Computed properties of W6Ge2P (P-62m)

This crystal was derived from V6Ge2P (P-62m; itself a constructed crystal) by replacing V by W.

Structure relaxed by r2SCAN in our DFT code. Also run on that structure: the hybrid HSE06 (our DFT code). Relaxed separately: PBEsol (our DFT code) and the machine-learned potential PET-OMat-S.

Computing times, on virtual CPUs of a shared AMD EPYC server
Method | k-points | One run
r2SCAN (our DFT code) | 6×6×11 | 81 s on 1 CPU
r2SCAN (GPAW) | 6×6×11 | not given
PBEsol (our DFT code) | 6×6×11 | 57 s on 1 CPU
r2SCAN-L (VASP) | 6×6×11 | not given
TPSS (VASP) | 6×6×11 | not given
HSE06 (our DFT code) | 6×6×10 | 3.2 min on 8 CPUs
PET-OMat-S | n/a | under 1 s on 1 CPU
One run is the wall time to compute the 9-atom cell from scratch, at fixed geometry with those k-points, plus any analysis of its bands, orbitals and charges, which differs between methods.

The formation energy's elemental references include orthorhombic P. HSE06 tends to make a metal's bands too wide and its moments too large, so a GGA is often nearer to measurement. The density of states is a broadened average over interpolated bands, and can be 20% or more from the value at the Fermi level itself.

Method | Formation energy (eV/atom) | Volume per atom (Å³) | Bulk modulus (GPa) | Density of states at E_F (states/eV per atom)
r2SCAN | 0.164 | 14.85 | n/a | 0.72
HSE06 | n/a | n/a | n/a | 0.58
PBEsol | 0.065 | 14.71 | n/a | 0.79
PET-OMat-S | 0.124 | 15.11 | 248 | n/a

It has no band gap in r2SCAN, and the states at the Fermi level are mainly W d. It has none in HSE06 either.

At 0 K, PBEsol finds an imaginary vibration in a supercell of 144 atoms, which may only come from too few k-points. In r2SCAN it is unstable against its elements.

The crystal is hexagonal (P-62m). Its primitive cell in extended XYZ format, in Å:
9
Lattice="6.9717 0 0 -3.4858 6.0376 0 0 0 3.176" pbc="T T T"
P 0 0 1.588
W 1.788 0 0
W 2.592 4.489 0
W -0.894 1.549 0
W 4.216 0 1.588
W 1.378 2.387 1.588
W -2.108 3.651 1.588
Ge 0 4.025 0
Ge 3.486 2.013 0